Relaxed structures from a DFT study of Mn on Al's site at the prismatic stacking fault on (11-20) in AlN (P63mc)

They can include metastable forms and reference structures, such as a clean host or a free molecule. Learned potentials proposed many of the starting structures, and made any amorphous part.

A guest at one site (Al119MnN120, charge -1, net moment 5 μB), relaxed in r2SCAN:
240
Lattice="9.9579 0 0 0 10.7633 0 -2.4895 0 23.4933" pbc="T T T"
Mn 0.008 0.901 0.718
N 3.104 0.9 0.718
Al 5.016 0.898 0.718
N 7.9 0.899 0.718
N 0.602 4.488 0.718
Al 2.501 4.488 0.718
N 5.588 4.488 0.718
Al 7.489 4.482 0.718
Al 0.019 6.28 0.718
N 3.092 6.286 0.718
Al 4.992 6.279 0.718
N 8.074 6.28 0.718
N 0.659 9.717 0.718
N 5.561 9.845 0.718
Al 2.509 9.858 0.718
Al 7.466 9.868 0.718
Al 2.508 1.802 2.281
N 5.561 1.805 2.294
Al 7.466 1.796 2.272
Al 0.019 3.591 2.285
N 3.103 3.607 2.274
Al 4.992 3.595 2.274
N 8.069 3.594 2.279
N 0.6 7.156 2.291
Al 2.497 7.179 2.274
N 5.585 7.169 2.276
Al 7.485 7.176 2.271
Al 0.019 8.96 2.267
N 3.104 8.965 2.289
Al 4.992 8.965 2.275
N 8.069 8.966 2.275
N 0.659 1.871 2.41
Al 0.017 0.907 3.834
N 3.103 0.891 3.844
Al 4.991 0.896 3.831
N 8.068 0.901 3.836
N 0.599 4.504 3.849
Al 2.495 4.487 3.823
N 5.583 4.488 3.836
Al 7.483 4.486 3.826
Al 0.009 6.281 3.836
N 3.093 6.282 3.834
Al 4.991 6.278 3.826
N 8.066 6.282 3.835
N 0.601 9.864 3.836
Al 2.5 9.869 3.824
N 5.587 9.864 3.832
Al 7.487 9.871 3.82
N 0.597 1.789 5.418
Al 2.494 1.793 5.378
N 5.582 1.793 5.393
Al 7.482 1.796 5.38
Al 0.014 3.582 5.38
N 3.088 3.589 5.385
Al 4.988 3.584 5.377
N 8.069 3.591 5.389
N 0.599 7.179 5.395
Al 2.499 7.18 5.378
N 5.578 7.175 5.387
Al 7.478 7.181 5.379
Al 0.011 8.972 5.38
N 3.09 8.972 5.39
Al 4.99 8.97 5.377
N 8.068 8.974 5.388
Al 0.005 0.886 6.943
N 3.089 0.905 6.943
Al 4.986 0.888 6.931
N 8.064 0.904 6.945
N 0.597 4.478 6.944
Al 2.495 4.493 6.928
N 5.576 4.477 6.939
Al 7.476 4.494 6.928
Al 0.007 6.269 6.931
N 3.087 6.286 6.939
Al 4.985 6.269 6.928
N 8.065 6.287 6.939
N 0.598 9.858 6.945
Al 2.496 9.877 6.93
N 5.577 9.859 6.939
Al 7.475 9.877 6.929
N 0.604 1.786 8.498
Al 2.496 1.815 8.49
N 5.583 1.786 8.49
Al 7.474 1.815 8.49
Al 0.007 3.566 8.49
N 3.093 3.596 8.487
Al 4.985 3.566 8.488
N 8.072 3.596 8.488
N 0.604 7.166 8.49
Al 2.496 7.197 8.488
N 5.583 7.167 8.487
Al 7.475 7.197 8.488
Al 0.007 8.947 8.491
Al 4.985 8.948 8.488
N 3.094 8.977 8.489
N 8.072 8.977 8.488
Al 0.011 0.892 10.013
Al 4.99 0.893 10.009
N 3.095 0.959 10.014
N 8.073 0.96 10.014
N 0.605 4.422 10.014
N 5.584 4.422 10.012
Al 2.501 4.488 10.008
Al 7.48 4.488 10.008
Al 0.012 6.275 10.01
N 3.095 6.342 10.013
Al 4.991 6.275 10.008
N 8.074 6.342 10.013
N 0.605 9.801 10.015
N 5.584 9.802 10.013
Al 2.501 9.869 10.009
Al 7.48 9.869 10.008
Al 2.501 0.892 11.814
Al 7.479 0.892 11.813
N 0.605 0.958 11.816
N 5.583 0.959 11.814
N 3.094 4.421 11.814
N 8.073 4.421 11.813
Al 0.011 4.488 11.814
Al 4.99 4.488 11.813
N 0.605 6.341 11.815
Al 2.501 6.274 11.814
N 5.584 6.342 11.813
Al 7.48 6.274 11.813
N 3.094 9.802 11.814
N 8.073 9.802 11.813
Al 0.011 9.868 11.815
Al 4.99 9.869 11.813
Al 0.005 1.815 13.334
N 3.091 1.785 13.338
Al 4.983 1.815 13.333
N 8.071 1.785 13.335
N 0.602 3.596 13.339
Al 2.494 3.566 13.334
N 5.581 3.596 13.338
Al 7.473 3.566 13.333
Al 0.005 7.196 13.335
N 3.092 7.166 13.339
Al 4.984 7.196 13.334
N 8.07 7.166 13.338
Al 2.494 8.947 13.335
Al 7.473 8.946 13.333
N 0.602 8.977 13.34
N 5.581 8.977 13.338
N 0.595 0.904 14.886
Al 2.493 0.887 14.892
N 5.573 0.904 14.885
Al 7.472 0.886 14.888
Al 0.004 4.494 14.894
N 3.084 4.477 14.887
Al 4.983 4.494 14.893
N 8.063 4.477 14.885
N 0.595 6.285 14.887
Al 2.493 6.268 14.894
N 5.573 6.286 14.887
Al 7.472 6.268 14.892
Al 0.004 9.875 14.893
N 3.084 9.858 14.887
Al 4.983 9.875 14.893
N 8.063 9.858 14.885
Al 0.006 1.796 16.443
N 3.085 1.792 16.435
Al 4.985 1.796 16.442
N 8.065 1.791 16.427
N 0.596 3.59 16.438
Al 2.496 3.585 16.445
N 5.575 3.59 16.437
Al 7.475 3.585 16.442
Al 0.007 7.177 16.445
N 3.085 7.173 16.438
Al 4.985 7.177 16.444
N 8.064 7.172 16.435
N 0.596 8.971 16.437
Al 2.496 8.967 16.445
N 5.575 8.971 16.437
Al 7.475 8.966 16.442
N 0.599 0.897 17.988
Al 2.498 0.897 17.997
N 5.575 0.897 17.986
Al 7.475 0.895 17.985
N -1.892 4.485 17.987
Al 0.007 4.484 18
N 3.087 4.484 17.992
Al 4.987 4.485 17.999
N 0.598 6.279 17.992
Al 2.497 6.278 17.999
N 5.576 6.28 17.991
Al 7.477 6.278 17.996
N -1.892 9.865 17.985
Al 0.008 9.868 17.998
N 3.087 9.865 17.991
Al 4.987 9.868 17.998
N -1.892 1.791 19.513
N 3.093 1.795 19.538
Al 4.992 1.794 19.55
N 0.599 3.587 19.546
N 5.58 3.588 19.542
Al 7.482 3.584 19.55
N -1.89 7.181 19.536
N 3.089 7.177 19.543
N 0.601 8.97 19.541
N 5.579 8.971 19.543
Al 0.004 1.791 19.552
Al 2.499 3.586 19.553
Al 0.009 7.178 19.552
Al 4.988 7.179 19.551
Al 2.5 8.972 19.553
Al 7.479 8.974 19.55
N 0.613 0.89 21.086
Al 2.501 0.896 21.099
N 5.578 0.9 21.094
Al 7.486 0.907 21.096
N -1.891 4.505 21.08
Al 0.006 4.487 21.107
N 3.094 4.488 21.094
Al 4.993 4.486 21.104
N 0.604 6.281 21.096
Al 2.501 6.279 21.104
N 5.577 6.282 21.095
Al 7.477 6.281 21.094
N -1.889 9.865 21.094
Al 0.011 9.868 21.106
N 3.098 9.865 21.098
Al 4.997 9.87 21.11
N -1.83 1.871 22.521
Al 0.019 1.801 22.649
N 3.072 1.806 22.636
Al 7.488 3.591 22.645
N -1.89 7.156 22.639
N 0.614 8.964 22.641
Al 4.977 1.796 22.658
N 0.614 3.606 22.656
Al 2.502 3.595 22.656
N 5.579 3.594 22.651
Al 0.007 7.179 22.656
N 3.095 7.17 22.654
Al 4.995 7.176 22.658
Al 2.502 8.965 22.655
N 5.579 8.966 22.654
Al 7.487 8.961 22.663

A guest at one site (Al119MnN120, charge -1, net moment 5 μB), relaxed in r2SCAN:
240
Lattice="9.9579 0 0 0 10.7633 0 -2.4895 0 23.4933" pbc="T T T"
Al 0.005 0.897 0.712
N 3.086 0.897 0.714
Al 4.985 0.898 0.717
N 8.064 0.897 0.712
N 0.596 4.487 0.711
Al 2.495 4.486 0.718
N 5.575 4.487 0.714
Al 7.474 4.486 0.717
Al 0.006 6.28 0.716
N 3.085 6.28 0.715
Al 4.985 6.28 0.718
N 8.064 6.28 0.714
N 0.595 9.867 0.713
Al 2.495 9.868 0.719
N 5.575 9.867 0.715
Al 7.474 9.867 0.718
N 0.597 1.797 2.253
Al 2.496 1.796 2.27
N 5.575 1.797 2.263
Al 7.474 1.797 2.268
Al 0.007 3.59 2.267
N 3.086 3.59 2.266
Al 4.986 3.59 2.271
N 8.065 3.59 2.264
N 0.597 7.178 2.263
Al 2.496 7.178 2.272
N 5.576 7.177 2.267
Al 7.475 7.178 2.271
Al 0.007 8.97 2.271
N 3.086 8.971 2.267
Al 4.986 8.971 2.273
N 8.065 8.971 2.267
Al 0.007 0.898 3.808
N 3.09 0.9 3.813
Al 4.988 0.899 3.823
N 8.065 0.899 3.811
N 0.598 4.49 3.81
Al 2.497 4.488 3.826
N 5.577 4.487 3.817
Al 7.478 4.489 3.824
Al 0.009 6.282 3.823
N 3.088 6.282 3.819
Al 4.987 6.281 3.826
N 8.066 6.284 3.818
N 0.598 9.868 3.815
Al 2.498 9.871 3.826
N 5.577 9.868 3.819
Al 7.477 9.87 3.826
N 0.598 1.793 5.333
Al 2.494 1.796 5.377
N 5.582 1.796 5.364
Al 7.481 1.8 5.374
Al 0.015 3.587 5.371
N 3.089 3.592 5.373
Al 4.989 3.587 5.378
N 8.07 3.595 5.368
N 0.601 7.185 5.363
Al 2.5 7.183 5.38
N 5.579 7.178 5.372
Al 7.478 7.186 5.378
Al 0.013 8.976 5.383
N 3.09 8.975 5.372
Al 4.99 8.972 5.382
N 8.07 8.978 5.373
Al 0.014 0.901 6.909
N 3.105 0.899 6.91
Al 4.99 0.887 6.92
N 8.066 0.911 6.918
N 0.601 4.509 6.898
Al 2.495 4.5 6.929
N 5.583 4.484 6.92
Al 7.481 4.503 6.924
Al 0.008 6.284 6.918
N 3.094 6.292 6.926
Al 4.991 6.274 6.93
N 8.066 6.297 6.924
N 0.601 9.862 6.932
Al 2.499 9.881 6.935
N 5.588 9.858 6.928
Al 7.487 9.882 6.937
N 0.666 1.871 8.316
Al 2.51 1.818 8.477
N 5.567 1.796 8.456
Al 7.465 1.823 8.48
Al 0.022 3.58 8.456
N 3.111 3.613 8.476
Al 4.992 3.573 8.482
N 8.079 3.607 8.466
N 0.607 7.16 8.462
Al 2.497 7.205 8.488
N 5.594 7.165 8.479
Al 7.488 7.207 8.492
Al 4.993 8.949 8.491
Al 0.023 8.958 8.519
N 3.108 8.978 8.472
N 8.082 8.986 8.485
Al 5.026 0.891 10.009
Mn 0.041 1.031 10.029
N 3.113 0.955 10.01
N 7.915 0.979 10.018
N 0.614 4.433 9.993
N 5.599 4.423 10.007
Al 2.509 4.487 10.002
Al 7.498 4.481 10.003
Al 0.028 6.292 10.009
N 3.104 6.344 10.009
Al 5.001 6.277 10.007
N 8.086 6.341 10.009
N 5.584 9.785 10.017
Al 2.508 9.851 10.025
Al 7.484 9.893 10.011
N 0.661 9.649 10.075
Al 2.524 0.874 11.832
N 5.574 0.947 11.839
Al 7.474 0.893 11.819
N 3.104 4.419 11.812
N 8.084 4.419 11.812
Al 0.024 4.471 11.801
Al 5.001 4.483 11.809
N 0.615 6.322 11.822
Al 2.508 6.274 11.812
N 5.594 6.338 11.814
Al 7.492 6.272 11.809
N 3.13 9.79 11.827
N 8.078 9.806 11.819
Al 0.028 9.872 11.808
Al 5.005 9.863 11.818
N 0.674 0.879 11.966
Al 4.992 1.812 13.345
N 0.608 3.588 13.346
Al 2.501 3.558 13.33
N 5.593 3.597 13.343
Al 7.486 3.561 13.331
Al 0.014 7.188 13.333
N 3.1 7.16 13.345
Al 4.992 7.196 13.332
N 8.078 7.159 13.343
Al 2.494 8.945 13.33
Al 7.489 8.947 13.33
Al 0.018 1.795 13.372
N 3.114 1.79 13.365
N 8.076 1.783 13.356
N 0.605 8.956 13.361
N 5.597 8.97 13.353
N 0.6 0.899 14.943
Al 2.496 0.885 14.897
N 5.584 0.9 14.906
Al 7.481 0.883 14.897
Al 0.011 4.488 14.89
N 3.089 4.474 14.894
Al 4.988 4.491 14.889
N 8.069 4.474 14.895
N 0.6 6.277 14.899
Al 2.498 6.265 14.89
N 5.579 6.282 14.895
Al 7.478 6.266 14.889
Al 0.014 9.87 14.893
N 3.09 9.855 14.898
Al 4.989 9.872 14.89
N 8.071 9.855 14.899
Al 4.989 1.793 16.447
Al 2.499 3.582 16.442
N 5.577 3.589 16.447
Al 7.477 3.583 16.442
Al 0.01 7.174 16.442
N 3.088 7.17 16.446
Al 4.988 7.176 16.441
N 8.067 7.17 16.446
Al 2.498 8.965 16.443
N 5.578 8.969 16.449
Al 7.479 8.965 16.442
Al 0.007 1.794 16.464
N 3.091 1.79 16.455
N 8.065 1.791 16.456
N 0.598 3.588 16.452
N 0.599 8.966 16.455
N 0.598 0.895 18.017
Al 2.497 0.894 18
N 5.576 0.895 18.006
Al 7.475 0.894 18
N -1.893 4.483 18.001
Al 0.007 4.485 17.998
N 3.087 4.483 18.001
Al 4.986 4.484 17.995
N 0.597 6.278 18.003
Al 2.497 6.276 17.995
N 5.576 6.278 18.001
Al 7.476 6.276 17.995
N -1.893 9.864 18.002
Al 0.008 9.865 17.999
N 3.087 9.863 18.003
Al 4.986 9.865 17.996
Al 7.475 3.587 19.55
Al 4.985 7.175 19.549
N -1.894 1.794 19.555
Al 0.006 1.794 19.558
N 3.086 1.794 19.556
Al 4.985 1.793 19.551
N 0.596 3.587 19.555
Al 2.496 3.587 19.55
N 5.575 3.587 19.552
N -1.894 7.174 19.552
Al 0.006 7.175 19.551
N 3.085 7.174 19.552
N 0.596 8.968 19.556
Al 2.495 8.968 19.551
N 5.575 8.968 19.554
Al 7.475 8.968 19.55
N 0.596 0.896 21.11
Al 2.495 0.896 21.105
N 5.574 0.896 21.105
Al 7.473 0.896 21.103
N -1.894 4.485 21.103
Al 0.006 4.485 21.104
N 3.085 4.485 21.104
Al 4.984 4.485 21.103
N 0.595 6.278 21.106
Al 2.495 6.278 21.104
N 5.574 6.278 21.104
Al 7.474 6.278 21.103
N -1.894 9.866 21.105
Al 0.006 9.866 21.105
N 3.085 9.866 21.105
Al 4.984 9.866 21.104
N -1.894 1.795 22.653
Al 0.005 1.795 22.659
N 3.085 1.795 22.656
Al 4.984 1.795 22.656
N 0.595 3.588 22.657
Al 2.495 3.588 22.657
N 5.574 3.588 22.655
Al 7.474 3.588 22.656
N -1.894 7.176 22.655
Al 0.006 7.176 22.658
N 3.085 7.176 22.656
Al 4.984 7.176 22.657
N 0.595 8.969 22.658
Al 2.495 8.97 22.658
N 5.574 8.969 22.656
Al 7.474 8.969 22.657

A guest at one site (Al119MnN120, charge -1, net moment 5 μB), relaxed in r2SCAN:
240
Lattice="9.9579 0 0 0 10.7633 0 -2.4895 0 23.4933" pbc="T T T"
Al 0.008 0.895 0.716
N 3.087 0.895 0.712
Al 4.987 0.896 0.719
N 8.066 0.895 0.711
N 0.598 4.485 0.701
Al 2.497 4.484 0.717
N 5.576 4.485 0.71
Al 7.475 4.484 0.716
Al 0.008 6.278 0.716
N 3.087 6.278 0.713
Al 4.987 6.278 0.719
N 8.066 6.278 0.712
N 0.598 9.866 0.71
Al 2.497 9.866 0.719
N 5.576 9.866 0.714
Al 7.476 9.866 0.719
N 0.6 1.792 2.258
Al 2.5 1.794 2.271
N 5.579 1.793 2.265
Al 7.478 1.793 2.271
Al 0.008 3.585 2.256
N 3.091 3.586 2.26
Al 4.989 3.587 2.27
N 8.066 3.585 2.258
N 0.599 7.176 2.259
Al 2.498 7.174 2.274
N 5.578 7.175 2.266
Al 7.479 7.175 2.272
Al 0.01 8.968 2.27
N 3.089 8.968 2.266
Al 4.988 8.968 2.273
N 8.067 8.969 2.265
Al 0.013 0.899 3.823
N 3.092 0.896 3.814
Al 4.991 0.897 3.827
N 8.071 0.898 3.816
N 0.599 4.479 3.783
Al 2.496 4.48 3.824
N 5.584 4.484 3.811
Al 7.484 4.483 3.822
Al 0.016 6.272 3.822
N 3.09 6.276 3.819
Al 4.99 6.275 3.826
N 8.071 6.278 3.815
N 0.602 9.87 3.81
Al 2.501 9.867 3.826
N 5.58 9.866 3.818
Al 7.48 9.869 3.825
N 0.604 1.786 5.368
Al 2.503 1.795 5.379
N 5.59 1.787 5.373
Al 7.49 1.797 5.383
Al 0.02 3.592 5.365
N 3.107 3.58 5.358
Al 4.994 3.582 5.371
N 8.07 3.591 5.367
N 0.601 7.192 5.351
Al 2.498 7.178 5.381
N 5.585 7.175 5.368
Al 7.485 7.177 5.376
Al 0.011 8.968 5.367
N 3.095 8.972 5.371
Al 4.993 8.965 5.378
N 8.068 8.973 5.369
N 0.666 4.557 6.783
Al 0.019 0.874 6.934
N 3.107 0.896 6.915
Al 4.994 0.88 6.926
N 8.071 0.896 6.928
Al 2.512 4.499 6.916
N 5.563 4.486 6.908
Al 7.466 4.494 6.927
Al 0.02 6.27 6.909
N 3.107 6.303 6.929
Al 4.993 6.274 6.927
N 8.071 6.289 6.922
N 0.601 9.832 6.916
N 5.587 9.849 6.93
Al 2.497 9.876 6.928
Al 7.486 9.872 6.93
N 0.672 1.622 8.482
Al 2.511 1.804 8.488
N 5.574 1.761 8.481
Al 7.471 1.812 8.488
Mn -0.001 3.551 8.453
N 3.117 3.594 8.476
Al 5.02 3.565 8.487
N 7.905 3.598 8.479
N 0.613 7.157 8.477
Al 2.503 7.193 8.489
N 5.597 7.164 8.483
Al 7.491 7.188 8.488
Al 0.02 8.937 8.49
Al 4.994 8.943 8.49
N 3.101 8.981 8.483
N 8.083 8.973 8.482
Al 0.024 0.873 10.004
Al 5 0.885 10.009
N 8.078 0.946 10.01
N 3.116 0.952 10.023
N 5.567 4.43 10.03
Al 2.517 4.478 10.013
Al 7.472 4.488 10.012
Al 0.034 6.248 10.006
Al 4.997 6.279 10.013
N 8.086 6.341 10.015
N 3.108 6.353 10.018
N 0.612 9.763 10.036
N 5.595 9.792 10.018
Al 2.505 9.866 10.011
Al 7.493 9.861 10.009
N 0.665 4.448 10.108
N 0.612 0.946 11.822
Al 2.508 0.892 11.811
Al 7.492 0.891 11.809
N 5.596 0.955 11.82
N 3.114 4.437 11.836
N 8.078 4.432 11.828
Al 0.025 4.509 11.839
Al 4.998 4.503 11.824
Al 2.493 6.279 11.811
Al 7.497 6.283 11.813
N 0.602 6.381 11.84
N 5.601 6.355 11.822
N 3.104 9.801 11.824
N 8.08 9.799 11.823
Al 0.02 9.856 11.82
Al 4.998 9.867 11.815
Al 0.013 1.817 13.33
N 3.097 1.787 13.344
Al 4.99 1.818 13.33
N 8.077 1.787 13.344
Al 2.501 3.572 13.335
Al 7.48 3.57 13.335
N 3.097 7.169 13.349
Al 4.988 7.2 13.335
Al 2.499 8.948 13.338
Al 7.476 8.951 13.339
N 0.609 3.598 13.363
N 5.589 3.598 13.351
Al 0.006 7.212 13.351
N 8.073 7.173 13.356
N 0.608 8.988 13.364
N 5.585 8.982 13.351
N 0.598 0.911 14.899
Al 2.496 0.891 14.891
N 5.577 0.908 14.895
Al 7.475 0.892 14.89
Al 0.007 4.497 14.901
N 3.088 4.479 14.902
Al 4.985 4.496 14.894
N 8.067 4.48 14.9
N 0.598 6.289 14.906
Al 2.497 6.271 14.892
N 5.576 6.288 14.898
Al 7.474 6.271 14.895
Al 0.006 9.885 14.9
N 3.088 9.863 14.899
Al 4.985 9.88 14.894
N 8.065 9.864 14.9
Al 0.007 1.801 16.445
N 3.086 1.794 16.448
Al 4.986 1.799 16.443
N 8.065 1.794 16.447
Al 2.496 3.588 16.446
N 5.576 3.592 16.449
Al 7.475 3.588 16.445
Al 0.007 7.181 16.449
N 3.086 7.176 16.449
Al 4.985 7.18 16.444
Al 2.496 8.97 16.445
N 5.575 8.974 16.448
Al 7.475 8.97 16.445
N 0.597 3.593 16.454
N 8.064 7.176 16.45
N 0.596 8.976 16.452
N 0.596 0.9 18.001
Al 2.495 0.898 17.997
N 5.574 0.899 18
Al 7.474 0.898 17.996
N -1.894 4.487 18.001
Al 0.006 4.488 18.001
N 3.085 4.486 18.002
Al 4.985 4.488 17.998
N 0.596 6.282 18.004
Al 2.495 6.28 17.998
N 5.574 6.281 18.001
Al 7.474 6.28 17.998
N -1.894 9.868 18.002
Al 0.006 9.87 18.001
N 3.085 9.868 18.002
Al 4.985 9.869 17.998
Al 7.474 3.589 19.55
N -1.894 1.795 19.551
Al 0.006 1.796 19.552
N 3.085 1.795 19.552
Al 4.984 1.795 19.551
N 0.595 3.589 19.553
Al 2.495 3.589 19.552
N 5.574 3.589 19.551
N -1.894 7.177 19.552
Al 0.005 7.178 19.554
N 3.085 7.177 19.553
Al 4.984 7.177 19.552
N 0.595 8.971 19.554
Al 2.495 8.971 19.552
N 5.574 8.971 19.552
Al 7.474 8.971 19.551
N 0.596 0.897 21.103
Al 2.495 0.898 21.105
N 5.574 0.897 21.102
Al 7.474 0.897 21.103
N -1.894 4.486 21.1
Al 0.006 4.486 21.105
N 3.085 4.486 21.103
Al 4.984 4.486 21.103
N 0.596 6.279 21.104
Al 2.495 6.279 21.105
N 5.574 6.279 21.103
Al 7.474 6.279 21.104
N -1.894 9.867 21.103
Al 0.006 9.867 21.106
N 3.085 9.867 21.104
Al 4.985 9.867 21.105
N -1.893 1.794 22.652
Al 0.007 1.794 22.658
N 3.086 1.794 22.655
Al 4.985 1.794 22.658
N 0.597 3.587 22.653
Al 2.496 3.588 22.657
N 5.575 3.587 22.651
Al 7.475 3.587 22.652
N -1.893 7.176 22.653
Al 0.006 7.176 22.659
N 3.086 7.176 22.655
Al 4.985 7.176 22.658
N 0.596 8.969 22.655
Al 2.496 8.97 22.659
N 5.575 8.969 22.654
Al 7.475 8.969 22.657

A guest at one site (Al119MnN120, charge -1, net moment 5 μB), relaxed in r2SCAN:
240
Lattice="9.9579 0 0 0 10.7633 0 -2.4895 0 23.4933" pbc="T T T"
Al 0.008 0.895 0.705
N 3.09 0.896 0.708
Al 4.988 0.897 0.717
N 8.065 0.895 0.705
N 0.598 4.486 0.706
Al 2.497 4.483 0.72
N 5.577 4.485 0.711
Al 7.478 4.484 0.719
Al 0.009 6.278 0.716
N 3.088 6.277 0.712
Al 4.987 6.278 0.719
N 8.066 6.279 0.711
N 0.599 9.866 0.705
Al 2.499 9.867 0.718
N 5.578 9.866 0.711
Al 7.477 9.866 0.718
N 0.598 1.791 2.233
Al 2.495 1.791 2.272
N 5.583 1.795 2.258
Al 7.482 1.793 2.27
Al 0.014 3.584 2.27
N 3.089 3.587 2.266
Al 4.989 3.586 2.273
N 8.07 3.588 2.262
N 0.6 7.181 2.256
Al 2.5 7.177 2.272
N 5.579 7.177 2.264
Al 7.479 7.179 2.271
Al 0.012 8.974 2.27
N 3.091 8.969 2.262
Al 4.99 8.971 2.274
N 8.069 8.971 2.263
Al 0.018 0.906 3.816
N 3.103 0.891 3.806
Al 4.992 0.895 3.819
N 8.069 0.901 3.814
N 0.6 4.503 3.8
Al 2.496 4.487 3.827
N 5.584 4.487 3.814
Al 7.483 4.486 3.824
Al 0.01 6.28 3.814
N 3.094 6.281 3.816
Al 4.992 6.278 3.824
N 8.067 6.282 3.815
N 0.602 9.863 3.814
Al 2.501 9.869 3.826
N 5.588 9.864 3.818
Al 7.488 9.871 3.83
N 0.659 1.868 5.243
Al 2.509 1.803 5.37
N 5.562 1.803 5.357
Al 7.467 1.798 5.378
Al 0.02 3.588 5.365
N 3.104 3.609 5.377
Al 4.993 3.592 5.376
N 8.07 3.596 5.372
N 0.601 7.152 5.36
Al 2.498 7.181 5.376
N 5.586 7.166 5.375
Al 7.486 7.178 5.379
Al 0.02 8.958 5.384
N 3.105 8.967 5.362
Al 4.993 8.962 5.375
N 8.07 8.968 5.375
Mn 0.009 0.891 6.93
N 3.104 0.908 6.933
Al 5.016 0.889 6.929
N 7.901 0.909 6.933
N 0.603 4.478 6.932
Al 2.5 4.495 6.93
N 5.589 4.479 6.933
Al 7.489 4.491 6.929
Al 0.018 6.269 6.929
N 3.092 6.293 6.933
Al 4.991 6.268 6.929
N 8.074 6.287 6.933
N 0.661 9.709 6.933
N 5.563 9.838 6.932
Al 2.508 9.868 6.929
Al 7.467 9.878 6.928
Al 2.511 1.82 8.503
N 5.571 1.796 8.503
Al 7.467 1.816 8.489
Al 0.02 3.568 8.503
N 3.11 3.613 8.486
Al 4.992 3.573 8.492
N 8.078 3.601 8.49
N 0.609 7.149 8.497
Al 2.498 7.202 8.49
N 5.593 7.161 8.485
Al 7.486 7.198 8.487
Al 0.021 8.939 8.482
Al 4.994 8.944 8.492
N 3.113 8.974 8.497
N 8.079 8.975 8.483
N 0.667 1.858 8.625
Al 0.021 0.897 10.019
N 3.118 0.949 10.025
Al 5.001 0.89 10.013
N 8.075 0.96 10.019
N 5.595 4.428 10.017
N 0.607 4.457 10.02
Al 2.5 4.494 10.003
Al 7.491 4.491 10.007
Al 0.016 6.285 10.017
N 3.105 6.347 10.017
Al 4.999 6.278 10.008
N 8.076 6.348 10.02
N 0.612 9.791 10.022
N 5.6 9.798 10.017
Al 2.508 9.868 10.006
Al 7.495 9.871 10.002
N 0.612 0.941 11.837
Al 2.507 0.886 11.813
Al 7.488 0.888 11.813
N 5.593 0.953 11.824
N 3.098 4.423 11.816
N 8.08 4.426 11.82
Al 0.019 4.495 11.812
Al 4.994 4.489 11.81
Al 2.506 6.278 11.812
N 5.588 6.343 11.821
Al 7.484 6.277 11.814
N 0.611 6.35 11.83
N 3.103 9.795 11.822
N 8.081 9.798 11.819
Al 0.02 9.862 11.814
Al 4.998 9.865 11.811
Al 0.01 1.811 13.335
N 3.096 1.783 13.345
Al 4.988 1.813 13.332
N 8.075 1.784 13.345
N 0.605 3.595 13.343
Al 2.498 3.564 13.329
N 5.584 3.596 13.342
Al 7.478 3.565 13.331
Al 0.007 7.198 13.341
N 3.096 7.164 13.348
Al 4.987 7.197 13.335
N 8.073 7.166 13.348
Al 2.498 8.945 13.335
Al 7.478 8.947 13.333
N 5.586 8.976 13.347
N 0.606 8.975 13.353
N 0.597 0.904 14.899
Al 2.495 0.886 14.891
N 5.576 0.904 14.895
Al 7.474 0.887 14.891
Al 0.006 4.492 14.891
N 3.086 4.474 14.893
Al 4.984 4.492 14.89
N 8.065 4.475 14.893
N 0.596 6.283 14.899
Al 2.495 6.266 14.892
N 5.575 6.284 14.895
Al 7.473 6.267 14.892
Al 0.006 9.876 14.894
N 3.087 9.858 14.895
Al 4.985 9.875 14.891
N 8.065 9.858 14.895
Al 0.006 1.795 16.445
N 3.086 1.79 16.445
Al 4.985 1.795 16.442
N 8.064 1.791 16.444
N 0.596 3.589 16.445
Al 2.496 3.584 16.442
N 5.575 3.589 16.444
Al 7.475 3.584 16.442
Al 0.006 7.176 16.445
N 3.085 7.171 16.445
Al 4.985 7.176 16.443
N 8.064 7.172 16.445
N 0.596 8.97 16.446
Al 2.496 8.966 16.443
N 5.575 8.97 16.444
Al 7.475 8.966 16.442
N 0.595 0.896 17.999
Al 2.495 0.895 17.996
N 5.574 0.896 17.997
Al 7.474 0.895 17.995
N -1.894 4.483 17.996
Al 0.006 4.485 17.997
N 3.085 4.483 17.997
Al 4.984 4.484 17.996
N 0.595 6.278 17.999
Al 2.495 6.276 17.997
N 5.574 6.278 17.998
Al 7.474 6.276 17.996
N -1.894 9.864 17.997
Al 0.006 9.866 17.997
N 3.085 9.864 17.998
Al 4.985 9.866 17.996
N -1.894 1.793 19.545
N 3.085 1.793 19.548
Al 4.984 1.793 19.549
N 0.595 3.587 19.549
N 5.574 3.587 19.548
Al 7.474 3.586 19.549
N -1.894 7.174 19.548
N 3.085 7.174 19.549
N 0.595 8.968 19.549
N 5.574 8.968 19.548
Al 7.474 8.968 19.549
Al 0.006 1.793 19.55
Al 2.495 3.586 19.55
Al 0.006 7.175 19.551
Al 4.985 7.175 19.55
Al 2.495 8.968 19.551
N 0.596 0.896 21.099
Al 2.496 0.896 21.103
N 5.574 0.896 21.098
Al 7.474 0.896 21.099
N -1.894 4.484 21.098
Al 0.006 4.484 21.105
N 3.085 4.484 21.1
Al 4.985 4.484 21.104
N 0.596 6.277 21.101
Al 2.496 6.278 21.105
N 5.575 6.277 21.1
Al 7.475 6.277 21.103
N -1.894 9.865 21.098
Al 0.006 9.866 21.104
N 3.085 9.866 21.101
Al 4.985 9.865 21.104
N -1.892 1.794 22.641
N 3.086 1.794 22.65
N -1.892 7.175 22.65
Al 0.007 1.793 22.657
Al 4.985 1.793 22.655
N 0.597 3.587 22.653
Al 2.497 3.587 22.658
N 5.576 3.587 22.651
Al 7.476 3.587 22.656
Al 0.007 7.175 22.659
N 3.086 7.175 22.653
Al 4.986 7.175 22.658
N 0.597 8.968 22.652
Al 2.497 8.969 22.659
N 5.576 8.968 22.651
Al 7.476 8.968 22.656
